Relaxed structures from a DFT study of the asymmetric 48.2° grain boundary (5 -7 1)/(-1 -1 1) (Σ15) in L12 Ni3Si

They can include metastable forms and reference structures, such as a clean host or a free molecule. Learned potentials proposed many of the starting structures, and made any amorphous part.

A form of the boundary (243 Ni and 81 Si atoms), relaxed in r2SCAN:
324
Lattice="8.4853 0 -0.0053 4.2427 12.2475 -0.0065 1.7054 3.0004 32.8344" pbc="T T T"
Si 0 0 0
Ni 4.243 0 0
Ni 2.121 6.124 0
Ni 6.364 6.124 0
Ni 3.534 4.169 0.399
Ni 7.782 4.162 0.409
Ni 5.663 10.285 0.422
Si 9.901 10.294 0.414
Ni 4.942 2.208 0.756
Ni 9.195 2.193 0.768
Si 7.071 8.325 0.798
Ni 11.311 8.327 0.797
Ni 2.119 0.237 1.211
Ni 6.347 0.255 1.214
Si 4.248 6.368 1.2
Ni 8.495 6.362 1.216
Ni 5.661 4.414 1.592
Si 9.903 4.407 1.585
Ni 12.013 10.544 1.607
Ni 7.794 10.554 1.636
Ni 2.826 2.427 1.994
Si 7.067 2.448 1.982
Ni 4.931 8.575 2.016
Ni 9.187 8.576 1.996
Si 4.236 0.488 2.412
Ni 8.472 0.504 2.383
Ni 6.366 6.629 2.389
Ni 10.625 6.625 2.408
Ni 3.54 4.638 2.789
Ni 7.754 4.685 2.844
Si 5.66 10.773 2.821
Ni 9.915 10.78 2.846
Ni 4.968 2.666 3.133
Ni 9.172 2.709 3.127
Ni 7.049 8.833 3.184
Si 11.321 8.821 3.164
Ni 2.068 0.713 3.643
Ni 4.273 6.841 3.622
Si 8.495 6.854 3.633
Ni 6.374 0.721 3.655
Si 5.683 4.903 4.002
Ni 9.886 4.913 3.968
Ni 12.102 11.045 3.991
Ni 7.775 11.03 4.06
Si 2.812 2.928 4.372
Ni 7.061 2.937 4.396
Ni 9.146 9.029 4.385
Ni 4.949 9.022 4.458
Ni 4.215 1.014 4.778
Si 8.473 0.987 4.808
Ni 6.436 7.083 4.798
Ni 10.643 7.131 4.813
Ni 3.534 5.128 5.157
Si 9.871 11.262 5.207
Ni 5.705 11.189 5.323
Ni 7.855 5.089 5.367
Ni 9.218 3.097 5.475
Ni 4.902 3.199 5.475
Si 7.073 9.234 5.547
Ni 11.249 9.355 5.487
Ni 2.09 1.213 6.066
Ni 6.293 1.262 6.082
Si 4.271 7.317 6.088
Ni 8.554 7.336 6.104
Si 10.039 5.463 6.275
Ni 5.668 5.428 6.377
Ni 12.034 11.595 6.384
Ni 7.854 11.692 6.486
Si 6.928 3.334 6.772
Ni 2.743 3.396 6.816
Ni 9.109 9.563 6.805
Ni 4.747 9.473 6.886
Si 4.214 1.542 7.333
Ni 8.449 1.58 7.309
Ni 6.329 7.663 7.259
Ni 10.695 7.661 7.294
Ni 3.476 5.607 7.526
Ni 8.913 4.02 7.608
Si 7.63 5.891 7.63
Si 5.53 11.845 7.577
Ni 9.919 11.765 7.595
Si 11.184 9.867 7.7
Ni 6.915 9.972 7.707
Ni 4.93 3.675 7.753
Ni 2.153 1.587 8.589
Ni 6.368 1.617 8.812
Ni 4.358 7.621 8.904
Ni 8.541 7.824 8.864
Ni 6.812 4.049 9.121
Ni 2.262 4.072 9.271
Ni 4.385 10.174 9.28
Ni 8.763 10.208 9.302
Si 10.804 6.438 9.353
Ni 8.561 12.604 9.401
Si 8.701 2.782 9.453
Ni 6.482 6.461 9.493
Si 6.37 8.778 9.466
Ni 12.802 12.699 9.519
Ni 4.155 2.662 9.593
Ni 4.498 5.109 9.574
Ni 8.753 5.474 9.608
Ni 10.76 8.792 9.557
Ni 6.501 11.388 9.553
Si 10.776 11.456 9.61
Ni 7.869 8.85 11.231
Ni 1.6 2.618 11.257
Ni 5.846 2.732 11.29
Ni 3.633 6.493 11.316
Ni 9.854 7.496 11.317
Si 3.686 3.936 11.435
Ni 7.957 3.912 11.401
Ni 5.706 7.645 11.421
Si 3.665 8.876 11.4
Ni 5.742 10.05 11.412
Si 7.936 11.301 11.407
Ni 12.148 11.277 11.421
Ni 10.07 12.578 11.408
Ni 3.679 1.413 11.515
Si 7.913 1.485 11.542
Ni 10.138 5.072 11.479
Ni 5.824 5.184 11.485
Si 7.819 6.393 11.473
Ni 9.991 10.05 11.461
Ni 5.782 12.478 11.524
Ni 2.935 7.654 13.343
Si 5.077 1.52 13.407
Ni 0.844 1.551 13.427
Ni 7.186 2.724 13.418
Ni 2.939 2.763 13.388
Ni 5.09 3.918 13.403
Si 9.328 3.937 13.393
Ni 3.032 5.223 13.435
Ni 7.219 5.163 13.447
Si 5.091 6.393 13.419
Ni 9.341 6.368 13.416
Ni 7.233 7.641 13.378
Ni 5.089 8.846 13.446
Si 9.326 8.833 13.392
Ni 7.23 10.074 13.358
Ni 11.448 10.082 13.429
Si 5.094 11.287 13.442
Ni 9.324 11.334 13.422
Ni 11.459 12.514 13.436
Ni 7.186 12.535 13.501
Si 2.261 1.5 15.434
Ni 6.498 1.486 15.416
Ni 4.366 2.7 15.396
Ni 8.612 2.73 15.426
Ni 2.257 3.949 15.406
Si 6.498 3.952 15.427
Ni 4.401 5.153 15.44
Ni 8.624 5.174 15.421
Ni 6.497 6.42 15.412
Si 10.742 6.396 15.41
Ni 4.353 7.602 15.403
Ni 8.623 7.613 15.413
Si 6.493 8.846 15.415
Ni 10.733 8.832 15.402
Ni 8.61 10.048 15.391
Ni 4.362 10.06 15.435
Ni 6.497 11.259 15.421
Si 10.738 11.287 15.432
Ni 8.629 12.5 15.449
Ni 12.875 12.516 15.417
Ni 1.538 2.722 17.42
Ni 5.784 2.738 17.388
Si 3.675 3.95 17.404
Ni 7.916 3.979 17.415
Ni 5.803 5.189 17.445
Ni 10.051 5.178 17.402
Ni 3.68 6.406 17.435
Si 7.92 6.391 17.422
Ni 5.79 7.625 17.423
Ni 10.06 7.636 17.433
Si 3.671 8.841 17.427
Ni 7.916 8.818 17.425
Ni 5.789 10.064 17.416
Ni 10.012 10.085 17.396
Si 7.915 11.285 17.409
Ni 12.156 11.289 17.431
Ni 5.801 12.508 17.41
Ni 10.047 12.537 17.44
Si 12.152 13.738 17.402
Ni 7.915 13.752 17.42
Ni 7.227 2.703 19.336
Ni 2.954 2.724 19.4
Ni 5.089 3.903 19.415
Si 9.319 3.951 19.394
Ni 2.965 5.156 19.407
Si 5.087 6.405 19.444
Ni 9.324 6.391 19.391
Si 9.322 8.845 19.418
Ni 5.072 8.869 19.421
Ni 11.381 10.015 19.401
Ni 7.194 10.074 19.389
Si 5.085 11.3 19.444
Ni 9.323 11.319 19.434
Ni 7.227 12.513 19.419
Ni 11.474 12.474 19.448
Si 9.336 13.718 19.429
Ni 13.569 13.687 19.409
Ni 7.183 5.164 19.478
Ni 7.18 7.597 19.459
Ni 11.478 7.583 19.493
Ni 8.631 2.76 21.312
Si 6.499 13.753 21.294
Ni 10.734 13.825 21.321
Ni 4.343 2.66 21.428
Si 6.477 3.936 21.43
Ni 2.265 3.961 21.416
Ni 4.422 5.188 21.375
Ni 8.671 5.187 21.425
Si 10.748 6.362 21.436
Ni 8.707 7.593 21.415
Si 6.594 8.845 21.364
Ni 8.589 10.053 21.351
Ni 4.275 10.166 21.358
Ni 6.456 11.325 21.435
Si 10.727 11.301 21.401
Ni 4.559 7.742 21.52
Ni 10.78 8.745 21.521
Ni 8.567 12.505 21.546
Ni 6.544 6.387 21.605
Ni 12.813 12.62 21.58
Si 3.637 3.782 23.227
Ni 5.66 9.764 23.228
Ni 10.258 12.576 23.244
Ni 1.611 2.539 23.317
Ni 7.912 3.849 23.283
Ni 3.653 6.446 23.279
Ni 7.931 8.777 23.343
Ni 9.915 10.128 23.262
Ni 5.852 2.634 23.435
Si 8.043 6.46 23.37
Si 5.712 12.456 23.384
Ni 5.65 5.029 23.534
Si 3.609 8.8 23.484
Ni 10.028 5.064 23.556
Ni 12.151 11.165 23.566
Ni 7.601 11.188 23.716
Ni 10.055 7.617 23.932
Ni 5.872 7.414 23.972
Ni 8.045 13.621 24.024
Ni 12.26 13.651 24.248
Ni 7.498 5.266 25.129
Si 3.229 5.37 25.137
Ni 9.483 11.562 25.083
Ni 4.494 3.472 25.242
Si 6.783 9.346 25.207
Ni 5.5 11.218 25.228
Si 8.883 3.393 25.26
Ni 10.937 9.63 25.31
Ni 3.718 7.576 25.543
Ni 5.964 13.658 25.528
Si 10.199 13.696 25.503
Ni 8.084 7.575 25.577
Ni 5.304 5.674 26.032
Ni 9.666 5.764 25.951
Ni 11.67 11.841 26.021
Si 7.485 11.903 26.065
Ni 6.559 3.546 26.35
Ni 2.379 3.642 26.453
Ni 8.745 9.81 26.459
Si 4.374 9.775 26.561
Ni 5.859 7.902 26.733
Si 10.142 7.921 26.749
Ni 8.12 13.975 26.754
Ni 12.323 14.025 26.771
Ni 3.164 5.883 27.349
Si 7.34 6.003 27.289
Ni 9.511 12.038 27.362
Ni 5.195 12.14 27.361
Ni 8.708 4.048 27.513
Ni 6.558 10.149 27.469
Si 4.542 3.976 27.63
Ni 10.879 10.109 27.68
Ni 3.77 8.107 28.024
Ni 7.977 8.155 28.038
Si 5.94 14.251 28.029
Ni 10.198 14.224 28.058
Ni 9.464 6.216 28.379
Ni 7.352 12.301 28.44
Ni 5.267 6.208 28.451
Si 11.601 12.31 28.465
Ni 2.311 4.192 28.845
Ni 6.638 4.207 28.776
Si 8.73 10.334 28.834
Ni 4.527 10.325 28.869
Si 5.917 8.384 29.203
Ni 10.14 8.396 29.214
Ni 8.039 14.517 29.181
Ni 12.345 14.525 29.194
Si 3.092 6.417 29.672
Ni 7.364 6.405 29.653
Ni 5.241 12.529 29.71
Ni 9.445 12.572 29.704
Ni 4.498 4.458 29.991
Si 8.753 4.464 30.016
Ni 6.659 10.553 29.992
Ni 10.873 10.599 30.048
Ni 3.788 8.613 30.428
Ni 8.047 8.609 30.447
Si 10.177 14.75 30.424
Ni 5.941 14.733 30.454
Ni 5.226 6.661 30.84
Ni 9.482 6.662 30.82
Ni 11.587 12.811 30.842
Si 7.346 12.789 30.854
Ni 2.4 4.694 31.229
Ni 6.619 4.684 31.2
Ni 8.752 10.824 31.244
Si 4.51 10.831 31.252
Ni 5.918 8.875 31.621
Si 10.165 8.87 31.637
Ni 8.066 14.983 31.622
Ni 12.294 15.001 31.626
Ni 3.102 6.911 32.039
Si 7.342 6.913 32.038
Ni 5.218 13.045 32.069
Ni 9.471 13.029 32.08
Si 4.512 4.944 32.423
Ni 8.75 4.953 32.414
Ni 6.631 11.076 32.427
Ni 10.879 11.069 32.437
